Relaxed structures from a DFT study of the reaction BCl3(g) + H* → BCl2* + HCl(g) (exchange with a surface group; the two bonds swap partners) at a surface Ge atom on H-covered Ge(110)

They can include metastable forms and reference structures, such as a clean host or a free molecule. Learned potentials proposed many of the starting structures, and made any amorphous part.

A slab (BCl3Ge60H24), relaxed in r2SCAN+rVV10 with the first 24 atoms held:
88
Lattice="12.0007 0 0 0 11.3144 0 0 0 25" pbc="T T F"
H 0 0.889 6
H 4 0.889 6
H 8.001 0.889 6
H 2 3.354 6
H 6 3.354 6
H 10.001 3.354 6
H 0 6.546 6
H 4 6.546 6
H 8.001 6.546 6
H 2 9.011 6
H 6 9.011 6
H 10.001 9.011 6
Ge 0 0 7.257
Ge 4 0 7.257
Ge 8.001 0 7.257
Ge 2 4.243 7.257
Ge 6 4.243 7.257
Ge 10.001 4.243 7.257
Ge 0 5.657 7.257
Ge 4 5.657 7.257
Ge 8.001 5.657 7.257
Ge 2 9.9 7.257
Ge 6 9.9 7.257
Ge 10.001 9.9 7.257
Ge -0.001 1.416 9.237
Ge 3.999 1.415 9.237
Ge 8 1.415 9.237
Ge 1.999 2.827 9.238
Ge 6 2.826 9.234
Ge 10 2.828 9.237
Ge 0 7.073 9.236
Ge 4 7.074 9.233
Ge 8 7.073 9.237
Ge 2 8.485 9.237
Ge 6 8.485 9.237
Ge 10.001 8.486 9.237
Ge 0 0.004 11.231
Ge 3.998 0.003 11.231
Ge 8 0 11.228
Ge 1.999 4.241 11.232
Ge 6.001 4.241 11.225
Ge 10 4.241 11.229
Ge -0.001 5.657 11.226
Ge 4 5.655 11.219
Ge 8 5.657 11.228
Ge 1.999 9.9 11.229
Ge 5.999 9.901 11.229
Ge 10.001 9.901 11.229
Ge 0.002 1.416 13.227
Ge 3.998 1.418 13.226
Ge 7.999 1.411 13.223
Ge 1.999 2.837 13.235
Ge 6 2.828 13.218
Ge 10 2.826 13.224
Ge 4 7.071 13.205
Ge 7.999 7.071 13.222
Ge 11.999 7.07 13.218
Ge 1.999 8.483 13.221
Ge 5.999 8.485 13.22
Ge 10 8.485 13.221
Ge 1.997 4.271 15.214
Ge 6.004 4.256 15.192
Ge 9.999 4.258 15.195
Ge 4.005 5.641 15.173
Ge 7.999 5.643 15.196
Ge 11.992 5.649 15.195
Ge 2.003 9.908 15.198
Ge 5.997 9.91 15.197
Ge 10.001 9.912 15.195
Ge 0.002 11.294 15.197
Ge 3.999 11.298 15.197
Ge 7.998 11.293 15.195
H 7.996 0.875 16.448
H 6.002 3.349 16.436
H 10.001 3.362 16.448
H 4.024 6.582 16.395
H 11.967 6.562 16.435
H 2.007 9.006 16.449
H 5.996 9.01 16.448
H 10 9.014 16.447
H 0.003 0.876 16.451
H 3.998 0.879 16.452
H 2.008 3.379 16.469
H 7.994 6.538 16.451
Cl 1.995 6.412 18.785
Cl 4.395 4.594 18.917
B 3.716 6.199 18.94
Cl 4.751 7.581 19.161

A slab (BCl3Ge60H24), relaxed in r2SCAN+rVV10 with the first 24 atoms held:
88
Lattice="12.0007 0 0 0 11.3144 0 0 0 25" pbc="T T F"
H 0 0.889 6
H 4 0.889 6
H 8.001 0.889 6
H 2 3.354 6
H 6 3.354 6
H 10.001 3.354 6
H 0 6.546 6
H 4 6.546 6
H 8.001 6.546 6
H 2 9.011 6
H 6 9.011 6
H 10.001 9.011 6
Ge 0 0 7.257
Ge 4 0 7.257
Ge 8.001 0 7.257
Ge 2 4.243 7.257
Ge 6 4.243 7.257
Ge 10.001 4.243 7.257
Ge 0 5.657 7.257
Ge 4 5.657 7.257
Ge 8.001 5.657 7.257
Ge 2 9.9 7.257
Ge 6 9.9 7.257
Ge 10.001 9.9 7.257
Ge -0.001 1.416 9.236
Ge 4 1.415 9.237
Ge 8.001 1.415 9.236
Ge 1.999 2.826 9.236
Ge 6.001 2.826 9.237
Ge 10 2.827 9.236
Ge 0 7.072 9.237
Ge 4 7.075 9.23
Ge 8 7.072 9.237
Ge 1.999 8.485 9.236
Ge 6.001 8.486 9.236
Ge 10 8.485 9.238
Ge -0.001 0.003 11.228
Ge 4 0.003 11.232
Ge 8 0.004 11.23
Ge 2 4.24 11.228
Ge 6 4.239 11.23
Ge 10 4.24 11.229
Ge -0.001 5.656 11.229
Ge 4 5.654 11.213
Ge 8 5.656 11.228
Ge 1.999 9.903 11.226
Ge 6.001 9.902 11.228
Ge 10 9.901 11.23
Ge 0 1.415 13.224
Ge 4 1.411 13.232
Ge 7.997 1.415 13.227
Ge 2.001 2.829 13.225
Ge 5.998 2.832 13.231
Ge 9.999 2.828 13.225
Ge -0.001 7.071 13.222
Ge 3.999 7.075 13.195
Ge 8 7.071 13.219
Ge 1.998 8.485 13.215
Ge 6 8.485 13.217
Ge 10 8.485 13.222
Ge 1.999 4.263 15.197
Ge 6 4.269 15.204
Ge 10 4.26 15.196
Ge -0.001 5.646 15.199
Ge 3.997 5.648 15.161
Ge 8.004 5.649 15.197
Ge 1.996 9.907 15.192
Ge 5.999 9.903 15.198
Ge 9.999 9.914 15.195
Ge -0.001 11.296 15.193
Ge 3.999 11.287 15.203
Ge 7.996 11.294 15.196
H 0.003 0.876 16.447
H 2.013 3.366 16.448
H 3.989 6.601 16.373
H 8.016 6.555 16.443
H 1.984 9.001 16.437
H 6.007 8.998 16.445
H 10 9.017 16.448
H 3.998 0.867 16.459
H 7.993 0.874 16.451
H 5.984 3.375 16.458
H 9.999 3.364 16.45
H 0 6.544 16.451
Cl 5.824 6.022 18.831
B 4.179 6.591 18.904
Cl 3.852 8.301 18.921
Cl 2.867 5.45 19.021

A slab (BCl2Ge60H23), relaxed in r2SCAN+rVV10 with the first 24 atoms held:
86
Lattice="12.0007 0 0 0 11.3144 0 0 0 25" pbc="T T F"
H 0 0.889 6
H 4 0.889 6
H 8.001 0.889 6
H 2 3.354 6
H 6 3.354 6
H 10.001 3.354 6
H 0 6.546 6
H 4 6.546 6
H 8.001 6.546 6
H 2 9.011 6
H 6 9.011 6
H 10.001 9.011 6
Ge 0 0 7.257
Ge 4 0 7.257
Ge 8.001 0 7.257
Ge 2 4.243 7.257
Ge 6 4.243 7.257
Ge 10.001 4.243 7.257
Ge 0 5.657 7.257
Ge 4 5.657 7.257
Ge 8.001 5.657 7.257
Ge 2 9.9 7.257
Ge 6 9.9 7.257
Ge 10.001 9.9 7.257
Ge 0.001 1.416 9.235
Ge 4 1.413 9.238
Ge 7.999 1.416 9.235
Ge 2.003 2.83 9.236
Ge 5.997 2.83 9.235
Ge 10 2.828 9.235
Ge 0.002 7.073 9.234
Ge 7.998 7.074 9.234
Ge 2.002 8.483 9.234
Ge 5.998 8.483 9.234
Ge 10.001 8.48 9.233
Ge 4 7.069 9.252
Ge 2.005 4.248 11.225
Ge 5.995 4.248 11.223
Ge 10 4.257 11.216
Ge 0.003 5.663 11.227
Ge 7.996 5.663 11.227
Ge 2.001 9.892 11.227
Ge 5.999 9.892 11.227
Ge 10.001 9.89 11.224
Ge 4 11.306 11.227
Ge 8.003 11.306 11.22
Ge 11.999 11.307 11.22
Ge 4 5.673 11.271
Ge 4.001 1.393 13.224
Ge 8.014 1.424 13.194
Ge 11.987 1.427 13.194
Ge 2.001 2.81 13.194
Ge 6.001 2.808 13.19
Ge 10 2.849 13.202
Ge 0.001 7.07 13.227
Ge 7.999 7.07 13.227
Ge 1.993 8.493 13.234
Ge 6.007 8.493 13.234
Ge 10 8.485 13.226
Ge 4 7.084 13.297
Ge 8.015 0.021 15.172
Ge 11.984 0.023 15.171
Ge 1.998 4.212 15.173
Ge 6.006 4.209 15.168
Ge 10.002 4.258 15.19
Ge 0.015 5.627 15.191
Ge 7.989 5.625 15.188
Ge 1.965 9.945 15.187
Ge 6.032 9.943 15.188
Ge 10.001 9.934 15.184
Ge 3.999 11.286 15.213
Ge 4.004 5.609 15.266
H 8.021 0.919 16.423
H 11.978 0.921 16.423
H 1.976 3.311 16.421
H 6.031 3.306 16.414
H 10.003 3.348 16.433
H 7.962 6.51 16.45
H 1.871 9.054 16.433
H 6.123 9.053 16.436
H 10.002 9.053 16.448
H 4 0.884 16.455
H 0.036 6.515 16.451
B 4.007 6.235 17.234
Cl 3.986 7.869 17.833
Cl 4.035 4.942 18.419
